Relaxed structures: amorphous SiO2/HfO2 with an oxide layer of 75% Al and 25% Ra

Each slab has the added oxide between SiO2 below and HfO2 above. Learned potentials melted, quenched and relaxed it. DFT then relaxed only its middle, for up to 12 steps.

A slab (Al6Hf24O107Ra2Si24), relaxed in r2SCAN:
163
Lattice="10.5 0 0 0 10.5 0 0 0 29" pbc="T T F"
O 5.676 0.878 5.206
O 5.989 3.707 5.338
O 4.788 8.552 5.422
O 7.83 5.786 5.613
O 5.156 6.067 5.968
Si 5.198 10.013 6.025
Si 5.959 2.256 6.088
Si 6.423 5.077 6.114
O -0.001 6.681 6.061
O 2.629 6.923 6.1
Si 4.192 7.309 6.328
O 2.158 2.069 6.482
O 1.403 4.589 6.477
Si 8.938 6.659 6.468
O 8.448 8.192 6.461
O 8.978 0.225 6.696
O 7.445 2.252 6.711
O 3.774 10.405 6.694
Si 1.363 6.176 6.801
O 10.113 2.678 7.004
O 6.44 9.789 7.046
O 4.737 2.256 7.188
Si 1.163 3.161 7.164
Si 3.377 1.341 7.278
Si 8.837 1.728 7.308
Si 8.029 9.513 7.254
O 6.666 4.734 7.708
O 4.245 7.67 7.925
O 8.926 6.031 7.979
O 1.363 6.406 8.428
O 6.693 7.176 8.549
O 1.645 3.34 8.719
Si 7.486 5.762 8.662
O 2.813 1.052 8.775
O 8.643 1.626 8.916
O 8.263 9.516 8.864
Si 5.213 7.354 9.166
Si 2.532 2.4 9.698
O 4.804 5.85 9.67
O 3.938 3.226 9.771
Si 8.299 0.318 9.863
Si 1.497 6.358 9.98
O 7.532 5.328 10.227
Si 3.991 4.697 10.433
O 5.131 8.375 10.393
O 6.861 0.531 10.509
O 0.042 5.979 10.537
O 2.478 5.238 10.593
O 1.964 7.761 10.665
O 9.387 0.077 11.104
O 1.849 2.28 11.162
Si 7.401 5.648 11.816
O 4.574 4.464 11.887
Si 5.285 8.109 11.994
Si 10.389 5.632 12.087
Al 6.425 0.568 12.153
O 6.414 6.911 12.208
Si 2.264 7.817 12.253
O 0.242 4.114 12.436
O 8.864 6.026 12.388
O 3.845 7.473 12.515
Si 1.183 2.758 12.605
Si 9.423 0.442 12.71
O 5.54 1.986 12.652
O 6.962 4.327 12.659
O 5.717 9.496 12.693
Si 5.497 3.572 12.861
O 1.034 6.684 12.887
O 0.093 1.562 12.96
O 1.947 9.176 12.974
O 7.91 0.786 13.139
O 2.268 3.107 13.72
O 9.865 9.736 13.824
O 4.964 3.941 14.324
Al 1.127 9.726 14.378
Al 0.709 6.603 14.769
O 9.484 6.634 14.831
Al 3.292 3.872 14.993
O 2.052 5.551 15.117
Al 9.348 8.362 15.146
O 1.817 0.539 15.182
O 0.716 8.328 15.439
Ra 6.311 0.53 15.531
Ra 6.476 6.122 15.508
O 7.904 8.726 16
O 3.517 2.45 16.123
O 4.054 7.651 16.188
Si 2.771 1 16.377
Al 3.029 6.277 16.416
O 4.06 4.865 16.46
O 3.977 10.474 16.689
O 1.824 1.35 17.681
O 1.883 6.653 17.68
O 6.136 2.122 17.783
O 9.469 7.171 17.911
O 6.141 7.349 17.867
Hf 4.4 8.668 17.88
O 9.383 1.929 17.981
Hf 4.427 3.445 18.002
O 9.479 4.404 18.043
O 6.226 4.622 17.967
O 9.603 9.689 18.013
O 6.162 9.862 17.96
O 2.397 4.027 18.233
Hf 7.842 8.489 18.23
O 2.438 9.258 18.265
Hf 0.668 8.314 18.384
Hf 0.614 3.07 18.454
Hf 7.793 3.2 18.487
O 4.084 1.772 19.264
O 4.08 7.003 19.259
Hf 2.46 0.427 19.494
Hf 9.462 0.546 19.522
Hf 5.9 0.695 19.471
Hf 2.424 5.722 19.473
Hf 9.455 5.86 19.508
Hf 5.95 6.013 19.466
O 7.742 7.028 19.745
O 4.328 4.53 19.843
O 0.725 1.736 19.888
O 7.666 1.761 19.859
O 0.723 6.99 19.875
O 7.779 9.733 19.927
O 4.309 9.815 19.918
O 0.651 4.468 19.985
O 7.752 4.506 20.015
O 0.675 9.714 19.988
O 2.476 0.399 21.625
O 5.976 0.402 21.626
O 9.468 0.404 21.626
O 2.477 5.649 21.624
O 5.974 5.652 21.624
O 9.468 5.653 21.625
O 2.48 3.123 21.816
O 5.981 3.125 21.822
O 9.48 3.127 21.822
O 2.481 8.373 21.817
O 5.981 8.376 21.822
O 9.479 8.377 21.822
Hf 0.73 4.239 22.108
Hf 4.23 4.24 22.109
Hf 7.729 4.243 22.111
Hf 0.731 9.489 22.109
Hf 4.231 9.49 22.11
Hf 7.729 9.493 22.113
Hf 2.48 1.654 23.209
Hf 5.98 1.655 23.211
Hf 9.479 1.657 23.211
Hf 2.481 6.903 23.207
Hf 5.98 6.903 23.21
Hf 9.479 6.906 23.21
O 0.727 0.36 23.578
O 4.231 0.36 23.581
O 7.725 0.363 23.586
O 0.733 2.801 23.635
O 4.228 2.802 23.636
O 7.731 2.805 23.637
O 0.727 5.61 23.576
O 4.23 5.609 23.58
O 7.725 5.613 23.583
O 0.733 8.051 23.634
O 4.23 8.051 23.636
O 7.731 8.054 23.638

A slab (Al6Hf24O107Ra2Si24), relaxed in r2SCAN:
163
Lattice="10.5 0 0 0 10.5 0 0 0 29" pbc="T T F"
O 8.543 4.627 5.332
O 1.223 1.496 5.363
O 0.797 4.043 5.356
O 10.306 6.548 5.354
O 3.434 2.932 5.647
O 5.775 4.204 5.593
O 0.224 9.252 5.691
Si 10.056 5 5.836
Si 1.808 2.898 5.972
Si 1.114 0.074 6.144
Si 7.151 4.893 6.156
O 6.842 6.506 6.188
O 2.092 7.518 6.184
Si 0.482 7.724 6.236
O 2.669 10.062 6.197
Si 4.738 3.371 6.55
O 4.549 8.046 6.494
Si 3.081 8.616 6.832
Si 5.918 7.465 7.125
O 5.706 2.26 7.32
O 0.391 0.531 7.512
O 10.038 4.964 7.467
O 1.788 3.089 7.609
O 7.397 4.171 7.603
O 6.677 8.809 7.607
O 8.363 1.619 7.697
O 4.088 4.281 7.746
O 0.072 7.45 7.811
Si 7.131 2.637 8.087
Si 9.507 0.617 8.32
O 5.611 6.534 8.417
O 2.691 8.867 8.397
O 8.942 9.605 8.424
Si 2.647 4.184 8.482
O 1.87 5.605 8.471
Si 0.286 5.98 8.492
Si 7.537 9.067 8.952
O 9.941 1.265 9.734
O 7.032 2.603 9.674
O 7.165 7.778 9.836
O 2.803 3.421 9.908
Si 3.275 8.863 9.918
O 6.967 10.316 9.88
O 10.263 6.112 10.015
Si 5.671 7.002 9.971
O 4.14 7.51 10.185
O 4.443 9.967 10.221
O 8.215 4.757 10.624
O 1.985 9.049 10.867
Si 7.623 3.307 10.989
Si 5.819 10.239 11.04
Si 2.459 2.537 11.235
Si 9.241 5.843 11.24
Si 10.162 1.665 11.277
O 2.561 0.926 11.45
O 0.854 2.785 11.469
O 6.003 6.446 11.474
O 8.745 2.368 11.735
O 6.294 3.586 11.843
O 8.52 7.161 11.886
O 0.132 0.299 12.045
O 5.572 1.061 11.966
O 6.332 9.036 12.039
Si 1.664 10.164 12.044
O 3.66 3.036 12.226
Si 6.961 7.525 12.293
Si 5.199 2.589 12.48
O 9.982 5.145 12.495
O 1.991 9.427 13.422
O 6.934 7.357 13.905
O 5.505 2.742 14.041
Si 9.612 4.684 13.993
O 10.368 3.341 14.421
O 8.04 4.6 14.397
O 2.001 1.446 14.695
O 4.33 8.354 14.681
Al 6.379 4.035 14.909
Al 2.638 8.67 14.864
Al 1.468 3.029 15.049
O 10.164 5.887 15.016
Al 5.5 7.173 15.114
O 5.488 5.463 15.187
Ra 5.151 0.543 15.472
O 2.239 4.489 15.502
Hf 8.412 7.197 15.58
O 9.21 8.892 15.776
Al 1.282 5.888 15.924
O 1.902 7.468 15.905
Al 1.442 0.739 16.212
O 2.527 9.876 16.22
O 6.606 2.999 16.347
O 6.577 7.87 16.41
O 1.178 2.445 16.84
Ra 9.184 3.689 17.095
O 9.055 6.824 17.367
O 0.379 0.078 17.533
O 1.007 5.27 17.609
O 4.041 2.362 17.67
O 7.544 10.323 17.726
O 4.063 4.909 17.844
O 7.133 5.138 17.762
O 4.202 7.668 17.828
Hf 9.362 8.955 17.81
O 4.399 10.145 17.941
Hf 2.448 3.676 17.982
Hf 5.707 3.723 17.991
Hf 2.542 8.77 18.068
Hf 6.003 8.754 18.273
O 0.573 8.072 18.451
O 7.91 8.167 18.998
O 6.074 2.117 19.212
O 9.342 2.089 19.174
Hf 4.15 1.034 19.305
Hf 7.616 6.201 19.341
Hf 7.684 0.88 19.404
Hf 0.516 0.999 19.38
O 2.21 2.16 19.372
Hf 4.165 6.241 19.38
Hf 0.757 6.256 19.38
O 2.506 7.349 19.651
O 5.827 7.318 19.682
O 2.392 10.131 19.666
O 2.305 4.812 19.792
O 9.436 5.28 19.778
O 9.46 10.1 19.805
O 5.831 4.796 19.869
O 5.932 10.149 19.896
O 0.632 0.78 21.488
O 4.139 0.777 21.482
O 7.644 0.777 21.483
O 0.642 6.032 21.496
O 4.148 6.032 21.488
O 7.643 6.03 21.491
O 0.64 3.506 21.686
O 4.143 3.503 21.673
O 7.642 3.502 21.682
O 7.642 8.749 21.684
O 0.638 8.752 21.688
O 4.139 8.752 21.681
Hf 2.393 4.622 21.972
Hf 5.893 4.621 21.97
Hf 9.39 4.622 21.978
Hf 2.389 9.869 21.971
Hf 5.891 9.866 21.965
Hf 9.388 9.869 21.972
Hf 0.638 2.034 23.072
Hf 4.141 2.034 23.064
Hf 7.639 2.029 23.069
Hf 0.64 7.285 23.082
Hf 4.141 7.283 23.075
Hf 7.64 7.282 23.078
O 2.388 0.742 23.439
O 5.891 0.738 23.434
O 9.386 0.739 23.445
O 2.399 5.99 23.447
O 5.891 5.988 23.448
O 2.394 3.182 23.494
O 5.888 3.18 23.495
O 9.388 3.181 23.502
O 9.389 5.989 23.454
O 2.39 8.434 23.502
O 5.89 8.431 23.498
O 9.388 8.433 23.506

A slab (Al6Hf24O107Ra2Si24), relaxed in r2SCAN:
163
Lattice="10.5 0 0 0 10.5 0 0 0 29" pbc="T T F"
O 4.267 8.167 5.324
O 5.078 5.465 5.377
O 4.216 2.88 5.452
O 3.462 0.288 5.567
O 1.594 2.156 5.846
O 9.48 2.924 5.764
O 6.843 3.628 5.816
Si 5.203 6.975 6.003
O 1.657 8.867 5.963
Si 3.172 1.799 6.123
Si 5.261 3.991 6.077
O 6.788 7.422 6.105
Si 3.259 9.254 6.074
O 10.28 0.239 6.199
O 8.656 5.58 6.286
O 9.494 8.159 6.335
Si 0.085 1.847 6.395
Si 8.335 3.964 6.391
Si 0.212 9.227 6.686
Si 8.275 7.118 6.767
O 4.516 6.729 7.443
O 3.715 9.208 7.644
O 3.427 1.845 7.734
O 4.916 3.97 7.689
O 0.013 2.103 7.997
O 8.313 3.641 7.971
O 0.502 9.185 8.305
O 8.092 7.309 8.387
Si 3.869 7.798 8.442
Si 4.4 2.756 8.663
Si 9.313 2.744 8.865
O 2.362 7.375 8.87
O 5.733 1.923 9.058
Si 1.039 8.107 9.351
O 8.353 1.552 9.475
O 10.41 6.966 9.605
O 4.742 8.136 9.743
O 3.459 3.296 9.844
Si 8.818 7.192 9.865
Si 6.859 1.224 10.036
O 9.872 3.758 9.977
O 6.528 10.114 10.03
O 1.506 9.053 10.57
O 8.09 6.037 10.746
O 8.854 8.534 10.825
Si 5.669 8.948 10.77
O 3.309 1.023 11.092
Si 2.803 2.571 11.138
O 1.184 2.521 11.263
Si 0.215 3.835 11.338
O 5.572 5.208 11.335
O 1.212 5.117 11.434
O 6.892 1.687 11.624
O 6.463 7.802 11.571
Si 6.77 6.194 11.724
O 4.867 9.631 12.003
Si 1.243 9.039 12.133
Si 3.697 0.148 12.386
O 3.346 3.342 12.408
Si 8.974 9.012 12.376
O 1.086 7.487 12.543
O 10.385 9.821 12.503
O 9.713 3.919 12.59
Al 4.438 4.674 12.556
Si 1.747 5.982 12.699
O 7.792 10.031 12.815
O 3.323 6.002 12.881
O 2.437 9.757 12.913
Si 7.501 1.133 13.059
O 6.98 6.068 13.323
O 9.004 7.869 13.53
O 8.923 1.746 13.576
O 3.963 1.021 13.672
O 5.365 3.875 13.873
Si 9.308 3.282 14.036
O 0.853 5.642 14.019
O 6.463 1.272 14.257
Al 4.991 2.221 14.45
Al 10.361 7.165 14.415
Al 6.61 4.903 14.589
O 8.06 3.972 14.747
Ra 6.555 8.367 14.92
O 0.094 3.292 15.059
O 0.87 8.452 15.093
Ra 1.685 0.92 15.221
O 5.748 5.949 15.734
Al 0.752 4.912 15.763
O 4.095 2.379 15.906
O 9.88 6.177 15.88
O 2.144 6.006 16.277
Al 1.607 7.649 16.423
Hf 4.653 5.784 17.408
O 5.747 4.059 17.514
O 0.468 4.252 17.475
O 2.799 8.34 17.506
O 0.309 0.817 17.607
O 5.406 7.946 17.567
O 3.009 0.726 17.746
O 5.567 0.658 17.669
O 0.319 7.901 17.697
O 8.273 7.921 17.67
O 8.361 0.815 17.754
O 3.286 4.273 17.837
O 8.455 4.312 17.817
Hf 4.377 2.477 17.882
Hf 9.526 6.113 17.96
Hf 9.616 2.579 18.068
Hf 4.347 9.604 18.186
Hf 9.592 9.621 18.166
O 5.796 5.994 19.115
Hf 6.924 0.798 19.226
Hf 6.941 4.247 19.186
Hf 1.813 4.395 19.179
Hf 6.861 7.779 19.182
Hf 1.681 0.869 19.251
Hf 1.726 7.807 19.302
O 0.543 2.632 19.438
O 0.502 6.048 19.353
O 5.825 2.508 19.451
O 0.529 9.613 19.546
O 8.264 6.149 19.649
O 3.013 6.191 19.633
O 5.804 9.522 19.596
O 3.053 2.521 19.657
O 8.351 2.542 19.677
O 8.319 9.563 19.7
O 3.063 9.54 19.758
O 1.9 0.83 21.355
O 7.15 0.827 21.356
O 1.9 4.328 21.357
O 7.148 4.329 21.357
O 1.9 7.829 21.354
O 7.15 7.825 21.355
O 4.428 0.829 21.556
O 9.68 0.826 21.555
O 4.428 4.332 21.555
O 9.678 4.323 21.556
O 4.429 7.83 21.553
O 9.679 7.827 21.553
Hf 3.317 2.58 21.84
Hf 8.567 2.575 21.841
Hf 3.317 6.081 21.84
Hf 8.568 6.076 21.84
Hf 3.317 9.578 21.84
Hf 8.568 9.577 21.84
Hf 0.656 0.825 22.943
Hf 5.903 0.827 22.942
Hf 0.654 4.324 22.943
Hf 5.902 4.329 22.944
Hf 0.653 7.825 22.941
Hf 5.905 7.827 22.942
O 1.951 2.576 23.313
O 7.198 2.577 23.312
O 1.952 6.079 23.314
O 7.202 6.08 23.314
O 1.951 9.577 23.313
O 7.2 9.58 23.312
O 4.757 2.581 23.368
O 10.01 2.574 23.368
O 4.76 6.081 23.367
O 10.011 6.075 23.365
O 4.759 9.578 23.367
O 10.01 9.575 23.367

A slab (Al6Hf24O107Ra2Si24), relaxed in r2SCAN:
163
Lattice="10.5 0 0 0 10.5 0 0 0 29" pbc="T T F"
O 6.141 0.869 5.255
O 5.346 5.989 5.434
O 4.824 8.987 5.376
O 8.602 1.873 5.542
O 6.362 3.542 5.482
O 3.577 0.885 5.876
Si 7.016 2.098 5.882
Si 4.957 0.007 5.983
O 0.947 1.643 6.016
O 10.083 3.88 6.005
Si 5.143 7.518 6.043
O 1.465 5.712 6.11
O 9.335 6.486 6.066
Si 9.977 2.309 6.351
Si 5.979 4.816 6.412
O 6.708 7.78 6.524
Si 10.425 5.354 6.561
Si 2.174 0.802 6.696
O 1.809 9.721 6.668
Si 7.979 6.825 6.942
O 3.753 7.246 6.906
O 7.331 5.355 7.131
Si 2.366 6.455 7.26
O 6.782 2.084 7.495
O 5.356 10.391 7.581
O 5.014 4.557 7.692
O 1.222 7.476 7.806
O 9.706 1.882 7.898
Si 1.21 9.049 8.015
O 10.347 5.186 8.177
O 2.41 1.189 8.292
O 8.545 7.534 8.261
O 10.334 9.829 8.291
Si 6.513 0.741 8.352
O 2.702 5.34 8.387
O 7.905 10.429 8.37
Si 9.359 0.531 8.732
Si 4.13 4.897 9.008
O 2.099 9.433 9.38
Si 2.309 0.509 9.727
Si 10.131 5.01 9.754
O 4.915 6.037 9.806
O 6.27 1.271 9.852
Si 8.593 7.468 9.893
O 3.87 3.595 9.978
O 9.968 3.476 10.204
O 8.833 5.881 10.204
O 9.23 0.98 10.3
O 1.135 1.307 10.468
O 0.975 5.563 10.463
O 9.863 8.289 10.547
O 3.574 0.967 10.602
O 7.262 8.108 10.579
Si 10.288 2.061 10.906
Si 3.784 2.492 11.174
Si 4.737 6.299 11.389
Si 6.307 1.224 11.468
O 4.832 7.904 11.592
O 3.297 5.716 11.824
Si 1.709 5.928 11.838
Si 6.283 8.62 11.786
O 5.976 10.184 11.85
O 5.181 2.303 11.96
O 1.507 7.514 12.101
Si 10.491 8.142 12.055
O 2.659 2.853 12.292
O 5.878 5.591 12.258
O 7.575 1.608 12.374
O 0.038 2.417 12.493
O 9.647 6.951 12.744
O 0.063 9.511 12.914
O 1.124 4.877 12.963
Si 1.316 3.248 13.113
O 6.844 8.144 13.235
Al 6.431 6.47 13.613
Al 7.628 1.404 14.073
Al 9.568 6.487 14.369
O 7.865 5.938 14.455
Al 10.041 9.777 14.538
O 8.601 0.135 14.733
O 1.42 2.966 14.703
O 7.976 2.914 14.905
O 5.232 6.548 14.873
O 6.206 1.088 15.219
O 9.896 8.038 15.17
Al 8.245 4.525 15.387
O 9.914 5.088 15.521
O 1.727 6.275 15.582
Ra 6.931 8.934 15.957
O 0.574 10.181 16.01
Hf 3.835 6.406 16.143
O 3.156 8.398 16.074
Hf 1.22 8.121 16.182
Ra 3.203 0.769 16.307
Hf 1.341 4.301 16.252
O 3.292 4.492 16.382
Hf 6.701 2.419 16.595
O 7 4.494 16.651
O 1.205 2.357 17.542
O 5.044 2.158 17.613
O 8.309 2.007 17.706
O 5.083 6.769 17.78
Hf 10.216 0.771 17.938
O 8.397 7.08 17.912
O 0.775 7.452 17.937
O 0.71 4.82 18.228
O 8.888 9.819 18.198
Hf 6.865 5.715 18.334
Al 9.988 6.121 18.575
O 3.294 9.246 18.755
O 6.35 9.211 18.854
O 8.716 4.846 18.988
O 0.888 10.232 19.005
O 6.312 4.131 19.321
O 3.265 4.171 19.25
Hf 1.577 3.223 19.402
Hf 4.737 8.11 19.378
Hf 8.122 8.493 19.416
Hf 4.702 2.821 19.486
Hf 8.143 2.97 19.541
Hf 1.565 8.451 19.53
O 10.027 2.025 19.775
O 2.99 1.759 19.958
O 6.574 1.768 20.037
O 6.615 6.949 19.98
O 3.034 7.088 20.032
O 10.038 7.232 20
O 1.301 3.033 21.611
O 4.795 3.036 21.609
O 8.303 3.033 21.608
O 1.3 8.282 21.606
O 4.795 8.285 21.606
O 8.303 8.283 21.604
O 1.304 0.506 21.801
O 4.803 0.51 21.8
O 8.304 0.508 21.802
O 1.306 5.755 21.802
O 4.803 5.759 21.801
O 8.305 5.757 21.796
Hf 3.053 1.627 22.094
Hf 6.554 1.625 22.092
Hf 10.055 1.624 22.093
Hf 3.053 6.876 22.092
Hf 6.555 6.874 22.087
Hf 10.056 6.874 22.089
Hf 1.304 4.289 23.195
Hf 4.803 4.292 23.192
Hf 8.305 4.291 23.189
Hf 1.303 9.538 23.191
Hf 4.802 9.541 23.19
Hf 8.304 9.537 23.189
O 3.054 0.191 23.62
O 6.553 0.189 23.619
O 10.054 0.187 23.62
O 3.052 3 23.566
O 6.552 3 23.56
O 10.054 2.997 23.564
O 3.056 5.442 23.622
O 6.556 5.44 23.616
O 10.053 5.44 23.618
O 3.051 8.249 23.562
O 6.553 8.248 23.555
O 10.053 8.246 23.558

A slab (Al6Hf24O107Ra2Si24), relaxed in r2SCAN:
163
Lattice="10.5 0 0 0 10.5 0 0 0 29" pbc="T T F"
O 1.266 4.502 5.317
O 0.423 7.21 5.426
O 9.204 5.132 5.494
O 2.024 1.841 5.643
O 6.231 4.824 5.682
O 1.295 9.807 5.71
O 7.524 7.031 5.751
O 6.347 9.361 5.832
Si 0.225 5.643 5.881
O 9.134 9.117 5.865
O 3.734 3.728 6.026
Si 2.143 3.384 6.146
Si 7.704 5.474 6.088
Si 0.193 8.676 6.15
O 3.873 10.435 6.234
Si 7.675 8.526 6.312
Si 2.305 0.413 6.376
Si 4.957 4.532 6.71
Si 5.14 9.681 6.907
O 4.251 5.845 7.349
O 0.579 5.734 7.475
O 7.866 5.01 7.637
O 4.654 8.32 7.646
O 1.551 3.405 7.688
O 0.396 8.59 7.742
O 5.615 3.677 7.927
O 7.579 8.41 7.938
O 2.048 0.667 7.959
O 5.914 10.472 8.109
O 7.849 2.363 8.376
Si 4.088 7.032 8.436
Si 7.139 3.821 8.456
Si 1.022 4.642 8.6
O 2.556 7.418 8.787
Si 7.001 9.549 8.932
O 10.403 1.254 9.005
Si 1.189 8.236 9.09
O 10.114 3.909 9.172
Si 9.356 2.452 9.269
Si 1.385 0.691 9.431
O 4.87 6.417 9.66
O 1.989 4.925 9.846
O 8.056 10.421 9.801
O 0.186 7.184 9.866
O 1.347 9.612 9.908
O 7.077 4.283 10
O 6.094 8.873 10.139
O 2.151 1.515 10.58
O 8.914 2.204 10.813
Si 8.171 0.809 11.2
Si 4.787 6.428 11.248
Si 10.164 6.675 11.307
Si 7.418 4.98 11.391
O 8.93 5.585 11.377
Si 2.112 4.975 11.477
Si 5.331 9.076 11.536
O 6.703 1.302 11.685
O 6.33 6.198 11.671
O 4.266 7.872 11.739
O 4.513 10.483 11.705
O 3.691 5.356 11.77
O 0.981 6.003 12.017
Al 2.64 2.073 12.163
O 9.614 7.878 12.165
O 1.889 3.636 12.308
O 8.85 0.031 12.39
Si 5.364 1.121 12.514
O 4.527 2.542 12.514
O 7.084 4.069 12.674
O 6.38 8.932 12.783
O 1.051 10.156 12.8
Al 10.021 9.379 12.903
Al 5.504 3.943 13.433
O 2.441 1.509 13.829
O 5.554 0.519 14.027
Si 1.441 0.28 14.227
O 5.133 5.526 14.233
Si 6.129 9.491 14.314
Ra 8.151 6.783 14.391
O 10.035 8.847 14.603
O 5.711 3.215 14.992
Al 4.165 6.83 15.01
O 2.461 6.974 14.999
O 4.949 8.517 14.958
O 0.191 0.945 15.084
O 7.485 9.414 15.127
O 2.187 9.659 15.157
Ra 0.957 3.647 15.271
O 7.886 1.578 15.918
Hf 0.894 7.894 15.899
Hf 9.092 0.019 16.003
O 10.351 6.173 15.984
Al 5.66 4.688 16.098
Al 6.253 2.016 16.239
Hf 3.788 9.978 16.437
O 7.074 5.663 16.531
O 4.416 5.91 16.581
O 5.312 0.625 16.742
O 10.018 8.984 17.132
O 2.428 0.491 17.401
O 5.747 3.409 17.367
O 2.058 4.687 17.594
O 4.035 8.517 17.681
O 9.662 3.857 17.788
O 1.6 7.233 17.821
O 9.212 0.656 18.046
O 7.269 8.438 17.999
Hf 0.111 5.689 18.066
Hf 3.498 6.51 18.22
Hf 7.242 6.417 18.346
O 9.19 6.934 18.8
Hf 9.191 9.189 19.025
Hf 9.304 2.393 19.062
O 5.405 7.051 19.1
Hf 2.223 0.512 19.303
O 0.907 2.132 19.325
O 3.742 2.285 19.344
Hf 2.271 3.662 19.32
Hf 5.696 9.036 19.253
O 7.345 2.182 19.392
Hf 5.742 3.214 19.381
O 7.066 4.873 19.634
O 3.864 5 19.641
O 0.671 4.952 19.822
O 0.493 9.987 19.76
O 4.019 10.12 19.796
O 7.442 9.955 19.861
O 2.215 3.562 21.421
O 5.719 3.553 21.424
O 9.215 3.557 21.421
O 2.21 8.808 21.42
O 5.716 8.804 21.426
O 9.207 8.807 21.424
O 2.215 0.832 21.622
O 5.716 0.829 21.629
O 9.213 0.832 21.624
O 2.213 6.084 21.606
O 5.712 6.078 21.614
O 9.21 6.081 21.61
Hf 0.462 4.967 21.898
Hf 3.961 4.965 21.904
Hf 7.462 4.962 21.904
Hf 0.462 10.218 21.91
Hf 3.963 10.218 21.916
Hf 7.464 10.215 21.917
Hf 2.216 2.304 23.006
Hf 5.717 2.3 23.011
Hf 9.217 2.303 23.008
Hf 2.212 7.548 23
Hf 5.713 7.545 23.004
Hf 9.211 7.546 23.003
O 7.467 1.149 23.445
O 0.466 1.152 23.437
O 3.965 1.151 23.443
O 0.464 3.592 23.372
O 3.962 3.591 23.376
O 7.467 3.59 23.379
O 0.463 6.396 23.426
O 3.96 6.396 23.43
O 7.462 6.394 23.431
O 0.458 8.837 23.375
O 3.958 8.836 23.378
O 7.461 8.834 23.384

A slab (Al6Hf24O107Ra2Si24), relaxed in r2SCAN:
163
Lattice="10.5 0 0 0 10.5 0 0 0 29" pbc="T T F"
O 4.432 2.27 5.235
O 1.666 3.479 5.352
O 6.175 0.134 5.52
O 9.395 3.806 5.579
O 7.003 2.709 5.653
O 8.606 9.774 5.904
Si 5.783 1.675 5.962
Si 3.135 2.977 5.968
O 7.207 5.324 6.195
O 6.801 7.912 6.177
O 0.163 8.031 6.226
Si 0.353 3.848 6.303
Si 7.929 3.869 6.305
Si 7.053 9.508 6.346
O 0.58 0.2 6.46
O 3.737 4.37 6.533
Si 10.016 9.482 6.643
O 2.503 6.864 6.679
O 0.433 5.36 6.92
O 2.725 1.775 6.973
Si 6.63 6.561 7.082
Si 0.928 6.899 7.133
Si 3.577 5.791 7.279
O 0.365 2.667 7.45
O 5.041 6.431 7.37
Si 1.262 1.297 7.463
O 5.627 1.62 7.596
O 8.175 3.65 7.892
O 6.676 9.743 7.919
O 9.646 9.429 8.211
O 7.392 6.573 8.526
Si 6.426 0.661 8.654
O 2.892 5.455 8.71
O 0.65 7.372 8.688
O 1.536 0.612 8.892
O 7.923 1.244 8.917
Si 7.939 2.865 9.317
Si 10.257 8.501 9.405
O 5.313 0.567 9.783
O 6.507 3.21 10.007
Si 7.65 7.027 10.08
O 9.022 7.861 10.188
Si 3.282 5.604 10.271
O 4.379 6.773 10.32
Si 1.269 0.277 10.422
O 9.056 3.111 10.46
O 0.72 9.26 10.472
O 6.524 7.982 10.771
Si 4.284 0.365 10.978
O 1.968 6.115 11.048
O 2.7 0.645 11.078
O 0.154 1.192 11.072
O 3.959 4.342 11.139
O 7.811 5.738 11.067
O 0.946 3.784 11.169
O 4.31 9.294 11.179
Al 5.426 3.271 11.323
Si 5.003 7.87 11.299
Si 10.265 2.697 11.473
O 4.839 1.59 11.959
Si 1.069 5.168 12.007
O 10.15 5.83 12.367
Si 8.509 5.859 12.554
O 4.634 7.501 12.852
O 10.092 2.743 13.046
O 5.765 3.856 12.957
O 8.187 7.285 13.185
O 1.925 5.069 13.386
Hf 3.848 4.472 13.549
O 8.145 4.701 13.593
O 7.423 10.26 13.618
Al 4.487 1.335 13.735
O 4.456 10.1 13.831
O 3.433 2.673 14.169
Si 4.666 8.529 14.18
Al 7.764 8.627 14.173
Al 7.039 3.512 14.287
O 5.914 1.827 14.601
Al 9.972 2.262 14.699
Si 7.185 0.794 14.823
O 8.192 2.118 14.761
O 6.124 8.059 14.794
O 4.47 5.33 15.147
O 9.223 8.76 15.126
O 10.462 0.665 15.155
O 3.555 8.188 15.293
Ra 0.142 6.297 15.381
O 10.437 3.465 15.906
O 6.899 4.216 15.946
Si 10.166 9.808 15.928
O 7.072 10.486 16.189
Hf 5.989 6.185 16.329
O 0.998 8.916 16.322
Ra 3.413 3.393 17.072
O 7.005 7.64 17.133
Hf 3.294 8.463 17.25
Al 6.657 9.32 17.426
O 4.518 6.855 17.534
O 9.57 9.984 17.479
O 9.501 7.121 17.737
O 1.458 1.793 17.759
O 8.691 1.948 17.752
O 5.546 2.082 17.812
Hf 7.152 3.27 17.806
O 1.875 7.109 17.846
Hf 10.429 3.091 17.874
O 4.908 9.684 17.88
O 6.177 5.04 18.148
Hf 0.339 8.537 18.345
O 1.081 4.594 18.383
O 8.771 4.38 18.624
O 2.22 9.605 18.563
O 7.155 10.029 19.003
Hf 8.839 0.614 19.324
Hf 5.421 0.789 19.303
Hf 8.778 6.23 19.307
Hf 1.675 0.772 19.444
O 3.682 4.811 19.421
Hf 2.019 5.919 19.48
Hf 5.131 6.201 19.452
O 3.562 1.544 19.808
O 10.469 9.94 19.799
O 7.078 1.995 19.872
O 10.454 2.04 19.854
O 7.033 7.028 19.921
O 0.122 7.066 19.949
O 3.543 7.371 19.948
O 1.803 0.757 21.552
O 5.304 0.761 21.551
O 8.81 0.757 21.552
O 1.801 6.007 21.552
O 5.301 6.01 21.55
O 8.81 6.009 21.552
O 1.802 3.286 21.748
O 5.299 3.288 21.744
O 8.8 3.286 21.75
O 5.298 8.537 21.748
O 1.799 8.535 21.751
O 8.796 8.535 21.75
Hf 0.051 2.172 22.035
Hf 3.55 2.174 22.035
Hf 7.048 2.176 22.036
Hf 0.048 7.423 22.038
Hf 3.548 7.425 22.037
Hf 7.047 7.424 22.038
Hf 1.802 4.759 23.137
Hf 5.299 4.76 23.135
Hf 8.803 4.759 23.136
Hf 1.8 10.01 23.137
Hf 5.299 10.01 23.137
Hf 8.8 10.009 23.137
O 0.051 0.803 23.509
O 3.549 0.805 23.508
O 7.051 0.804 23.506
O 0.052 6.054 23.512
O 3.549 6.055 23.509
O 7.051 6.053 23.507
O 0.051 3.613 23.559
O 3.552 3.613 23.561
O 7.048 3.614 23.561
O 0.047 8.863 23.562
O 3.55 8.865 23.562
O 7.045 8.863 23.564
